Relaxed structures from a DFT study of interstitial H in amorphous InGaZnO4

They can include metastable forms and reference structures, such as a clean host or a free molecule. Learned potentials proposed many of the starting structures, and made any amorphous part.

A periodic cell (Ga24HIn24O96Zn24, charge -1), relaxed in HSE06:
169
Lattice="12.9591 0 0 0 12.9591 0 0 0 12.9591" pbc="T T T"
O 7.53 0.486 0.148
O 3.34 5.739 0.246
Zn 1.188 10.151 0.195
O 10.383 0.601 0.283
In 5.363 6.155 0.372
Zn 11.303 9.807 0.491
In 10.247 2.635 0.595
Zn 8.762 8.289 0.772
In 12.037 6.918 0.966
O 0.411 0.954 1.149
O 7.681 6.775 1.203
O 2.743 9.673 1.203
Zn 11.808 12.728 1.196
O 9.624 4.483 1.252
O 12.664 10.968 1.276
O 6.632 2.584 1.546
O 10.489 8.33 1.5
In 2.52 4.344 1.569
In 4.306 11.027 1.596
O 3.439 12.909 1.604
O 6.038 9.586 1.701
O 8.835 11.388 1.668
Ga 7.089 0.854 1.913
O 3.957 2.936 1.984
Zn 1.607 12.661 2.131
O 5.557 5.369 2.248
O 0.884 6.962 2.173
O 0.649 3.976 2.412
Ga 7.251 10.833 2.366
O 6.105 12.319 2.401
O 10.976 2.527 2.606
Ga 5.563 3.563 2.672
In 2.242 8.37 2.698
Ga 3.637 1.346 2.797
O 11.497 5.996 2.91
Ga 7.655 6.322 3.004
O 8.469 0.908 3.124
In 12.916 2.103 3.083
O 4.119 7.714 3.106
Ga 12.6 10.845 3.214
Zn 9.773 12.35 3.249
O 11.657 12.438 3.186
In 10.19 4.346 3.292
Ga 0.367 5.586 3.263
O 1.426 11.224 3.37
O 1.911 1.29 3.494
O 2.857 5.212 3.547
Zn 10.57 8.047 3.619
O 8.165 4.663 3.668
Ga 4.571 6.024 3.845
O 12.263 9.169 3.823
H 10.006 9.883 3.807
O 4.195 10.735 3.813
O 4.992 1.356 4.041
In 5.465 9.033 3.978
O 6.311 6.961 4.131
O 8.767 7.375 4.138
O 7.214 10.178 4.051
Zn 5.164 12.357 4.412
O 5.355 4.113 4.461
O 2.018 8.877 4.71
Ga 2.457 10.812 4.924
Zn 8.906 10.15 4.96
In 8.052 1.006 5.091
O 12.93 1.738 5.149
O 0.538 5.465 5.076
O 9.358 12.089 5.227
O 10.875 4.051 5.342
Zn 7.167 4.458 5.284
Ga 1.751 1.161 5.447
O 3.02 12.617 5.413
In 2.434 4.75 5.605
O 11.292 7.208 5.594
Ga 7.439 7.613 5.592
O 4.022 6.256 5.746
O 6.576 12.673 5.737
In 12.933 8.892 5.789
In 4.875 2.512 5.907
O 2.765 2.708 5.873
Ga 11.851 5.474 5.918
O 7.063 2.633 6.026
O 0.655 10.895 5.974
O 5.906 8.657 6.08
Zn 11.43 2.295 6.21
In 3.08 8.077 6.38
O 8.695 8.841 6.476
O 9.56 1.475 6.585
O 7.105 5.981 6.576
O 3.417 10.159 6.615
Ga 10.265 7.925 6.943
Ga 9.885 12.567 6.909
O 1.183 7.894 7.167
O 1.369 0.384 7.281
O 11.396 9.337 7.257
Ga 5.346 6.001 7.375
Ga 0.138 11.905 7.356
In 3.363 12.156 7.448
O 4.688 1.046 7.505
O 4.821 4.186 7.512
Ga 6.259 12.845 7.502
O 11.537 12.812 7.598
Zn 8.077 2.399 7.705
O 2.075 5.075 7.703
O 12.186 5.461 7.713
O 4.305 7.448 8.046
In 5.341 9.449 7.996
O 8.818 11.712 8.119
O 12.432 2.471 8.159
O 9.657 6.803 8.231
O 5.293 11.49 8.167
Zn 8.56 9.8 8.29
Zn 8.103 5.671 8.433
In 0.83 6.54 8.643
O 7.124 0.968 8.678
Zn 1.363 1.749 8.657
Ga 3.357 4.216 8.659
O 8.401 3.819 8.872
Ga 12.168 4.094 8.893
Zn 11.838 9.552 9.126
O 0.052 11.099 9.084
Zn 11.611 0.987 9.247
O 6.282 6.067 9.151
O 7.04 9.076 9.163
O 2.943 2.562 9.322
O 2.684 12.293 9.386
Zn 8.521 0.003 9.644
In 4.839 1.564 9.589
O 12.281 7.703 9.801
O 9.916 9.289 9.849
O 4.139 9.457 9.825
O 9.877 1.404 9.864
O 10.815 4.391 10.12
Ga 9.398 3.148 10.246
O 0.442 4.683 10.161
O 3.865 5.189 10.197
In 10.314 7.068 10.204
In 4.009 7.432 10.159
Ga 1.087 12.041 10.263
Zn 5.912 4.656 10.422
O 1.984 7.064 10.407
Zn 7.032 7.616 10.4
O 0.343 0.818 10.462
O 5.91 2.795 10.768
In 3.839 11.209 10.824
O 4.951 12.957 10.835
O 8.478 6.447 10.856
Ga 9.017 10.152 11.191
O 8.151 11.82 11.186
Zn 0.468 7.645 11.419
In 2.188 5.1 11.536
Ga 12.03 4.818 11.639
O 1.832 11.23 11.7
O 5.432 7.599 11.782
O 8.797 3.221 11.976
Zn 6.329 12.438 11.974
O 10.791 6.197 12.199
O 7.939 9.069 12.207
In 0.634 1.944 12.291
O 6.572 4.851 12.321
O 10.269 10.907 12.312
O 11.905 3.122 12.351
Zn 6.807 2.82 12.491
O 0.372 5.862 12.514
O 5.097 10.945 12.534
O 2.059 3.321 12.605
In 8.631 5.373 12.655
Zn 6.024 9.262 12.681
O 12.824 8.687 12.831
Ga 9.084 12.306 12.94

A periodic cell (Ga24HIn24O96Zn24, charge -1), relaxed in r2SCAN:
169
Lattice="12.9591 0 0 0 12.9591 0 0 0 12.9591" pbc="T T T"
O 7.648 0.45 0.123
O 10.541 0.644 0.071
Zn 1.138 10.176 0.223
O 3.28 5.789 0.315
In 5.3 6.324 0.418
In 10.24 2.65 0.544
Zn 11.227 9.768 0.591
In 11.974 6.911 0.96
Zn 8.547 8.602 1.007
O 0.494 0.935 1.098
Zn 11.865 12.748 1.104
O 9.657 4.506 1.244
O 2.738 9.681 1.183
O 7.766 6.808 1.25
O 5.412 8.428 1.329
O 12.582 10.962 1.322
O 6.604 2.507 1.492
In 2.53 4.285 1.593
O 10.433 8.291 1.562
In 4.343 11.019 1.559
O 3.514 12.908 1.634
H 6.302 8.289 1.69
O 9.18 11.715 1.818
Ga 7.124 0.767 1.875
O 3.971 2.892 2.079
Ga 7.678 10.62 2.126
Zn 1.659 12.658 2.104
O 0.804 7.024 2.233
O 5.47 5.379 2.267
O 6.296 12.08 2.277
O 0.614 3.932 2.413
O 10.923 2.446 2.594
Ga 5.614 3.569 2.625
In 2.244 8.389 2.686
Ga 3.68 1.298 2.893
O 11.481 5.98 2.958
Ga 7.721 6.32 3.025
O 8.425 1.09 3.148
In 12.885 2.001 3.08
O 11.85 12.72 3.177
In 10.179 4.294 3.289
Ga 0.381 5.557 3.263
Ga 12.537 10.971 3.261
O 1.402 11.213 3.328
Zn 9.957 12.79 3.262
O 1.92 1.254 3.511
O 2.813 5.189 3.567
Zn 10.622 7.888 3.601
O 8.133 4.62 3.654
O 3.887 7.738 3.735
O 4.253 10.722 3.708
Ga 4.572 5.946 3.913
O 7.26 10.081 3.873
O 11.779 9.495 4.001
O 5.096 1.198 4.088
O 6.33 6.991 4.094
In 5.453 9.038 4.1
O 8.831 7.334 4.197
Zn 5.401 12.224 4.251
O 5.384 4.047 4.449
O 1.753 8.941 4.656
Ga 2.351 10.828 4.935
In 8.034 1.044 5.108
O 0.504 5.44 5.088
O 12.925 1.776 5.187
O 9.488 12.101 5.152
Zn 7.177 4.438 5.302
O 10.826 4.064 5.365
Zn 8.227 10.641 5.397
O 2.959 12.584 5.405
Ga 1.717 1.121 5.468
In 2.373 4.669 5.627
O 11.305 7.253 5.591
Ga 7.499 7.608 5.592
O 6.784 12.385 5.723
O 4.045 6.088 5.807
In 12.851 8.947 5.79
In 4.873 2.482 5.925
O 2.769 2.642 5.881
Ga 11.815 5.497 5.925
O 0.6 10.958 5.973
O 7.055 2.61 6.072
O 6.024 8.721 6.097
Zn 11.44 2.351 6.244
In 3.04 8 6.166
O 8.678 8.971 6.435
O 3.427 10.098 6.47
O 9.577 1.476 6.581
O 7.096 5.973 6.552
Ga 10.235 8.024 6.902
Ga 9.93 12.579 6.885
O 1.181 7.863 7.094
O 1.358 0.373 7.317
O 11.382 9.401 7.295
O 4.767 0.945 7.438
Ga 5.32 5.936 7.372
Ga 0.131 11.901 7.42
In 3.38 12.121 7.42
Ga 6.341 12.731 7.491
O 4.837 4.09 7.551
Zn 8.096 2.374 7.736
O 2.041 4.989 7.729
O 12.161 5.475 7.719
O 11.511 12.768 7.717
O 4.256 7.449 7.953
In 5.304 9.383 7.998
O 8.696 11.732 7.977
O 9.607 6.856 8.144
O 5.297 11.429 8.145
O 12.425 2.464 8.159
Zn 8.56 9.797 8.331
Zn 8.08 5.686 8.453
In 0.841 6.547 8.619
O 7.112 0.938 8.68
Zn 1.369 1.734 8.681
Ga 3.352 4.149 8.682
O 8.409 3.831 8.831
Ga 12.179 4.095 8.891
O 6.222 6.043 9.11
O 7.031 9.046 9.135
O 0.103 11.058 9.125
Zn 11.844 9.552 9.166
Zn 11.604 1.018 9.306
O 2.991 2.473 9.32
O 2.724 12.267 9.385
In 4.942 1.535 9.553
Zn 8.539 12.947 9.626
O 9.84 1.434 9.833
O 12.277 7.694 9.79
O 9.921 9.298 9.813
O 4.097 9.458 9.815
O 10.806 4.418 10.101
In 10.3 7.035 10.139
In 3.983 7.399 10.068
Ga 9.367 3.194 10.245
O 0.444 4.67 10.174
O 3.831 5.158 10.196
Ga 1.128 12.041 10.285
O 0.359 0.822 10.438
O 1.954 7.078 10.407
Zn 7.073 7.58 10.372
Zn 5.877 4.713 10.484
O 8.466 6.281 10.696
O 5.943 2.827 10.759
In 3.876 11.205 10.843
O 5.025 12.932 10.854
O 8.18 11.779 11.121
Ga 8.989 10.087 11.193
Zn 0.449 7.687 11.423
Ga 12.016 4.845 11.623
In 2.177 5.144 11.572
O 5.423 7.516 11.588
O 1.862 11.281 11.766
O 8.772 3.264 11.975
O 7.929 8.857 12.031
Zn 6.43 12.41 11.963
O 10.751 6.218 12.174
In 0.658 1.97 12.263
O 11.922 3.15 12.334
O 10.227 10.83 12.342
O 6.524 4.927 12.392
Zn 6.784 2.899 12.499
O 0.341 5.894 12.525
Zn 6.027 9.175 12.467
O 2.104 3.332 12.612
O 5.199 10.89 12.578
In 8.619 5.468 12.669
O 12.792 8.719 12.839
Ga 9.217 12.33 12.943

A periodic cell (Ga24HIn24O96Zn24, charge -1), relaxed in HSE06:
169
Lattice="12.9591 0 0 0 12.9591 0 0 0 12.9591" pbc="T T T"
O 7.629 0.449 0.122
O 10.52 0.647 0.1
Zn 1.144 10.169 0.218
O 3.282 5.758 0.291
In 5.286 6.304 0.398
In 10.255 2.654 0.539
Zn 11.246 9.774 0.574
In 11.99 6.924 0.952
Zn 8.547 8.597 1.007
O 0.485 0.943 1.109
Zn 11.858 12.756 1.127
O 9.649 4.486 1.237
O 2.726 9.697 1.215
O 7.803 6.794 1.257
O 5.409 8.355 1.267
O 12.593 10.966 1.323
O 6.592 2.506 1.503
O 10.454 8.296 1.55
In 2.538 4.285 1.582
In 4.324 11.033 1.565
O 3.493 12.908 1.642
H 6.269 8.23 1.683
O 9.137 11.716 1.82
Ga 7.134 0.774 1.875
O 3.959 2.89 2.075
Ga 7.639 10.618 2.134
Zn 1.645 12.663 2.135
O 0.812 7.04 2.233
O 5.464 5.379 2.256
O 6.282 12.101 2.27
O 0.64 3.942 2.413
O 10.954 2.474 2.58
Ga 5.593 3.576 2.619
In 2.246 8.396 2.702
Ga 3.672 1.3 2.893
O 11.496 5.978 2.934
Ga 7.739 6.343 3.032
In 12.899 2.027 3.083
O 8.421 1.086 3.164
O 11.825 12.697 3.179
In 10.196 4.302 3.273
Ga 0.395 5.567 3.252
Ga 12.53 10.963 3.257
Zn 9.932 12.746 3.278
O 1.387 11.211 3.356
O 1.917 1.26 3.515
O 2.828 5.197 3.557
Zn 10.632 7.892 3.59
O 8.175 4.66 3.674
O 3.917 7.757 3.676
O 4.266 10.73 3.7
Ga 4.573 5.974 3.892
O 7.22 10.124 3.897
O 11.792 9.49 4.014
O 5.067 1.197 4.1
O 6.336 7.004 4.089
In 5.438 9.055 4.146
O 8.828 7.379 4.192
Zn 5.44 12.226 4.229
O 5.384 4.049 4.441
O 1.762 8.922 4.673
Ga 2.329 10.824 4.957
In 8.038 1.057 5.115
O 0.524 5.44 5.073
O 12.928 1.769 5.175
O 9.49 12.083 5.165
O 10.856 4.064 5.344
Zn 7.171 4.44 5.287
Zn 8.256 10.611 5.397
O 2.929 12.581 5.425
Ga 1.719 1.133 5.473
In 2.396 4.69 5.614
O 11.312 7.238 5.593
Ga 7.5 7.61 5.591
O 6.789 12.43 5.729
O 4.036 6.136 5.793
In 12.85 8.943 5.798
In 4.869 2.486 5.915
O 2.772 2.662 5.862
Ga 11.84 5.489 5.914
O 0.605 10.936 6.009
O 7.047 2.612 6.069
O 6.035 8.724 6.114
Zn 11.446 2.351 6.237
In 3.024 8.013 6.214
O 8.69 8.951 6.448
O 7.098 5.98 6.542
O 3.418 10.095 6.462
O 9.57 1.469 6.571
Ga 10.243 7.996 6.904
Ga 9.929 12.579 6.887
O 1.17 7.867 7.115
O 1.355 0.383 7.325
O 11.383 9.372 7.298
Ga 5.331 5.949 7.366
Ga 0.134 11.913 7.427
In 3.374 12.118 7.418
O 4.75 0.965 7.452
O 4.819 4.117 7.517
Ga 6.309 12.76 7.478
Zn 8.081 2.368 7.739
O 2.049 5.008 7.712
O 12.172 5.462 7.71
O 11.518 12.785 7.693
O 4.276 7.459 7.963
In 5.331 9.385 8.018
O 8.739 11.715 7.994
O 5.288 11.425 8.092
O 12.425 2.471 8.17
O 9.617 6.855 8.166
Zn 8.584 9.785 8.339
Zn 8.095 5.67 8.45
In 0.833 6.538 8.618
O 7.11 0.924 8.674
Zn 1.367 1.738 8.694
Ga 3.353 4.16 8.663
O 8.438 3.817 8.828
Ga 12.175 4.099 8.895
O 6.242 6.024 9.095
O 7.045 9.047 9.141
O 0.078 11.079 9.134
Zn 11.845 9.546 9.163
Zn 11.606 1.016 9.3
O 2.998 2.487 9.306
O 2.717 12.242 9.374
In 4.92 1.53 9.572
Zn 8.54 12.934 9.62
O 9.845 1.421 9.844
O 12.269 7.684 9.788
O 9.926 9.296 9.842
O 4.113 9.464 9.817
O 10.817 4.395 10.113
In 3.965 7.409 10.063
Ga 9.378 3.179 10.248
O 0.443 4.683 10.169
O 3.82 5.163 10.18
In 10.294 7.054 10.158
Ga 1.126 12.042 10.283
O 1.953 7.072 10.392
Zn 7.068 7.567 10.372
O 0.37 0.823 10.457
Zn 5.859 4.713 10.486
O 8.48 6.29 10.721
O 5.92 2.822 10.76
In 3.861 11.198 10.846
O 5.018 12.909 10.836
O 8.174 11.778 11.129
Ga 8.979 10.091 11.208
Zn 0.439 7.662 11.414
Ga 12.02 4.843 11.625
In 2.176 5.133 11.558
O 5.407 7.496 11.559
O 1.864 11.268 11.75
O 8.778 3.26 11.973
O 7.918 8.864 12.032
Zn 6.416 12.387 11.966
O 10.768 6.216 12.174
In 0.656 1.968 12.281
O 11.933 3.15 12.339
O 6.53 4.929 12.389
O 10.207 10.835 12.358
Zn 6.79 2.902 12.496
O 0.348 5.89 12.522
Zn 6.013 9.158 12.465
O 2.092 3.33 12.6
O 5.173 10.88 12.587
In 8.623 5.461 12.676
O 12.801 8.716 12.825
Ga 9.2 12.335 12.953

A periodic cell (Ga24HIn24O96Zn24, charge -1), relaxed in r2SCAN:
169
Lattice="12.9591 0 0 0 12.9591 0 0 0 12.9591" pbc="T T T"
O 10.584 0.592 0.021
O 7.681 0.439 0.136
Zn 1.118 10.155 0.221
O 3.257 5.756 0.318
In 10.258 2.598 0.514
In 5.231 6.412 0.468
Zn 11.194 9.689 0.575
In 12.109 6.799 1
Zn 7.577 8.73 0.975
O 0.509 0.888 1.082
O 2.745 9.667 1.143
Zn 11.876 12.698 1.111
O 9.73 4.456 1.237
O 8.215 6.916 1.338
O 5.578 8.418 1.285
O 12.538 10.888 1.332
O 6.662 2.548 1.479
H 9.705 7.746 1.47
In 4.355 11.012 1.548
In 2.561 4.219 1.572
O 3.539 12.9 1.638
O 10.572 8.181 1.684
Ga 7.165 0.813 1.878
O 9.262 11.768 1.85
O 4.012 2.849 2.081
Ga 7.73 10.751 2.146
Zn 1.688 12.647 2.103
O 5.441 5.366 2.245
O 0.873 6.993 2.274
O 6.328 12.153 2.303
O 0.633 3.894 2.383
O 10.945 2.358 2.578
Ga 5.639 3.574 2.602
In 2.282 8.406 2.676
Ga 3.728 1.263 2.918
O 11.57 5.915 2.999
In 12.921 1.965 3.067
Ga 7.884 6.365 3.067
O 8.454 1.144 3.163
O 11.909 12.696 3.185
In 10.251 4.228 3.277
Ga 0.513 5.501 3.303
Ga 12.567 10.939 3.271
O 1.438 11.184 3.306
Zn 10.021 12.886 3.28
O 1.954 1.242 3.506
O 2.789 5.137 3.574
O 8.222 4.643 3.658
O 3.92 7.686 3.693
Zn 10.735 7.808 3.74
In 5.592 8.925 3.748
O 4.327 10.654 3.665
Ga 4.584 5.899 3.897
O 7.319 10.132 3.86
O 11.851 9.454 4.032
O 5.133 1.161 4.117
O 6.404 6.932 4.051
O 8.893 7.377 4.295
Zn 5.458 12.16 4.253
O 5.42 4.036 4.428
O 1.815 8.95 4.648
Ga 2.383 10.823 4.935
In 8.037 1.04 5.116
O 0.538 5.392 5.127
O 9.512 12.121 5.15
O 12.951 1.763 5.176
Zn 7.213 4.454 5.275
O 10.856 4.03 5.368
Zn 8.249 10.652 5.408
O 2.988 12.575 5.386
Ga 1.742 1.113 5.459
O 11.361 7.233 5.638
Ga 7.462 7.645 5.608
In 2.41 4.649 5.666
O 4.08 6.057 5.787
In 12.915 8.937 5.83
O 6.812 12.378 5.753
In 4.907 2.472 5.915
O 2.803 2.621 5.883
Ga 11.839 5.46 5.932
O 5.946 8.729 5.946
O 0.62 10.96 5.962
O 7.082 2.629 6.067
In 3.154 8.016 6.081
Zn 11.474 2.326 6.253
O 7.101 5.984 6.544
O 8.665 8.993 6.46
O 3.426 10.122 6.511
O 9.592 1.482 6.585
Ga 10.227 8.028 6.892
Ga 9.943 12.588 6.886
O 1.28 7.843 7.058
O 1.381 0.369 7.301
O 11.392 9.391 7.295
O 4.793 0.958 7.448
Ga 5.344 5.92 7.372
Ga 0.145 11.9 7.409
In 3.402 12.143 7.416
O 4.848 4.08 7.547
Ga 6.361 12.744 7.516
Zn 8.132 2.392 7.725
O 2.052 4.974 7.747
O 12.177 5.469 7.729
O 11.535 12.787 7.697
O 4.29 7.458 7.911
In 5.313 9.405 7.908
O 8.722 11.749 7.997
O 9.622 6.85 8.134
O 12.454 2.459 8.154
O 5.311 11.443 8.169
Zn 8.559 9.818 8.347
Zn 8.087 5.7 8.437
In 0.851 6.561 8.584
O 7.136 0.968 8.691
Zn 1.404 1.709 8.69
Ga 3.37 4.137 8.687
O 8.439 3.85 8.818
Ga 12.209 4.086 8.896
O 7.021 8.988 9.025
O 6.244 6.039 9.106
O 0.079 11.047 9.112
Zn 11.791 9.563 9.178
Zn 11.616 1.027 9.298
O 3.019 2.465 9.331
O 2.688 12.274 9.369
Zn 8.565 0.005 9.639
In 5.006 1.601 9.554
O 9.859 1.454 9.834
O 12.273 7.702 9.777
O 4.179 9.482 9.849
O 9.88 9.288 9.85
In 3.929 7.421 9.99
O 10.826 4.432 10.099
In 10.313 7.013 10.13
Ga 9.379 3.214 10.238
O 0.466 4.636 10.185
O 3.836 5.17 10.178
Ga 1.098 12.02 10.279
O 0.36 0.812 10.425
O 1.928 7.075 10.383
Zn 7.044 7.591 10.358
Zn 5.875 4.807 10.561
O 8.481 6.32 10.729
O 5.053 0.017 10.826
O 5.952 2.911 10.791
In 3.866 11.271 10.801
O 8.188 11.791 11.119
Ga 8.878 10.041 11.219
Zn 0.427 7.666 11.414
O 5.317 7.432 11.53
Ga 12.038 4.818 11.621
In 2.202 5.113 11.554
O 1.834 11.262 11.755
O 7.645 8.901 11.925
O 8.788 3.283 11.97
Zn 6.442 12.434 11.956
O 10.805 6.211 12.199
In 0.676 1.938 12.256
O 11.941 3.119 12.321
Zn 5.637 9.165 12.28
O 10.126 10.716 12.394
Zn 6.806 2.987 12.512
O 6.564 5.033 12.476
O 0.388 5.85 12.514
O 2.135 3.288 12.59
O 5.138 10.963 12.553
In 8.685 5.49 12.693
O 12.784 8.657 12.873
Ga 9.231 12.302 12.946

A periodic cell (Ga24HIn24O96Zn24, charge -1), relaxed in HSE06:
169
Lattice="12.9591 0 0 0 12.9591 0 0 0 12.9591" pbc="T T T"
O 7.662 0.434 0.136
O 10.562 0.597 0.051
Zn 1.121 10.146 0.217
O 3.266 5.722 0.29
In 5.225 6.392 0.443
In 10.273 2.606 0.512
Zn 11.205 9.69 0.564
In 12.132 6.808 0.993
Zn 7.539 8.707 0.971
O 0.505 0.89 1.092
Zn 11.87 12.706 1.129
O 9.717 4.445 1.231
O 5.562 8.36 1.19
O 2.729 9.687 1.18
O 8.251 6.918 1.343
O 12.544 10.889 1.331
O 6.652 2.55 1.491
H 9.724 7.739 1.467
In 2.57 4.218 1.557
In 4.346 11.016 1.55
O 10.59 8.173 1.672
O 3.526 12.893 1.65
O 9.221 11.757 1.849
Ga 7.18 0.823 1.878
O 4.003 2.85 2.075
Ga 7.685 10.748 2.147
Zn 1.681 12.648 2.135
O 5.441 5.371 2.237
O 0.888 7.006 2.269
O 6.32 12.18 2.301
O 0.667 3.899 2.386
O 10.981 2.4 2.561
Ga 5.62 3.583 2.597
In 2.289 8.412 2.693
Ga 3.721 1.266 2.913
O 11.594 5.912 2.976
In 12.931 1.985 3.069
Ga 7.894 6.392 3.068
O 8.462 1.135 3.176
O 11.884 12.678 3.184
In 10.266 4.246 3.261
Ga 0.537 5.509 3.291
Ga 12.558 10.933 3.264
O 1.419 11.185 3.339
Zn 9.993 12.818 3.299
O 1.952 1.246 3.507
O 2.803 5.154 3.561
O 8.26 4.684 3.671
O 3.946 7.712 3.653
Zn 10.747 7.808 3.733
O 4.346 10.668 3.652
Ga 4.587 5.93 3.877
In 5.579 8.96 3.853
O 7.293 10.17 3.883
O 6.412 6.961 4.046
O 11.856 9.455 4.045
O 5.103 1.17 4.128
Zn 5.491 12.175 4.235
O 8.897 7.41 4.29
O 5.418 4.044 4.421
O 1.815 8.933 4.664
Ga 2.346 10.821 4.968
In 8.045 1.056 5.119
O 0.562 5.395 5.112
O 12.955 1.753 5.165
O 9.521 12.1 5.167
O 10.887 4.03 5.346
Zn 7.209 4.455 5.256
Zn 8.294 10.617 5.405
O 2.958 12.57 5.407
Ga 1.745 1.125 5.462
In 2.436 4.667 5.649
O 11.366 7.217 5.636
Ga 7.481 7.638 5.612
O 4.072 6.104 5.773
In 12.906 8.935 5.839
O 6.819 12.427 5.756
In 4.904 2.477 5.907
O 2.806 2.64 5.863
Ga 11.868 5.452 5.919
O 5.982 8.734 5.982
O 0.62 10.94 6.002
O 7.076 2.632 6.061
In 3.119 8.022 6.132
Zn 11.482 2.327 6.247
O 7.107 5.986 6.531
O 8.689 8.971 6.472
O 3.416 10.114 6.504
O 9.585 1.475 6.575
Ga 10.242 7.996 6.902
Ga 9.941 12.59 6.892
O 1.256 7.848 7.081
O 1.377 0.378 7.311
O 11.397 9.36 7.303
Ga 5.355 5.933 7.364
Ga 0.146 11.915 7.421
In 3.396 12.142 7.416
O 4.777 0.978 7.46
O 4.829 4.106 7.509
Ga 6.33 12.772 7.499
Zn 8.114 2.384 7.727
O 2.06 4.991 7.726
O 12.186 5.454 7.718
O 11.54 12.804 7.678
O 4.302 7.468 7.918
In 5.33 9.406 7.932
O 8.759 11.733 8.011
O 5.3 11.442 8.113
O 12.451 2.466 8.165
O 9.632 6.843 8.157
Zn 8.101 5.677 8.433
Zn 8.581 9.805 8.353
In 0.841 6.546 8.585
O 7.13 0.954 8.686
Zn 1.4 1.714 8.702
Ga 3.37 4.145 8.664
O 8.465 3.832 8.817
Ga 12.2 4.089 8.898
O 7.03 8.994 9.03
O 6.263 6.017 9.086
O 0.052 11.071 9.125
Zn 11.792 9.556 9.181
Zn 11.617 1.024 9.296
O 3.026 2.475 9.313
O 2.679 12.247 9.36
In 4.989 1.594 9.573
Zn 8.56 12.949 9.633
O 9.861 1.438 9.845
O 12.261 7.69 9.777
O 9.881 9.285 9.877
O 4.186 9.487 9.856
In 3.907 7.428 9.98
O 10.834 4.406 10.111
Ga 9.387 3.195 10.244
O 0.463 4.65 10.177
O 3.82 5.17 10.159
In 10.304 7.034 10.15
Ga 1.095 12.023 10.281
O 0.37 0.814 10.446
O 1.924 7.07 10.365
Zn 7.042 7.582 10.355
Zn 5.856 4.811 10.56
O 5.928 2.909 10.792
O 8.494 6.329 10.755
In 3.848 11.265 10.807
O 5.047 12.953 10.809
O 8.183 11.788 11.129
Ga 8.867 10.043 11.235
Zn 0.415 7.64 11.405
In 2.202 5.099 11.539
O 5.305 7.399 11.481
Ga 12.041 4.816 11.62
O 1.832 11.25 11.742
O 7.628 8.909 11.919
O 8.795 3.277 11.971
Zn 6.426 12.407 11.962
O 10.823 6.208 12.198
In 0.673 1.935 12.275
O 11.952 3.12 12.327
Zn 5.614 9.142 12.261
O 10.108 10.718 12.41
Zn 6.813 2.993 12.509
O 6.575 5.033 12.472
O 0.397 5.844 12.51
O 2.124 3.283 12.577
O 5.107 10.951 12.556
In 8.69 5.489 12.7
O 12.791 8.653 12.859
Ga 9.215 12.304 12.954
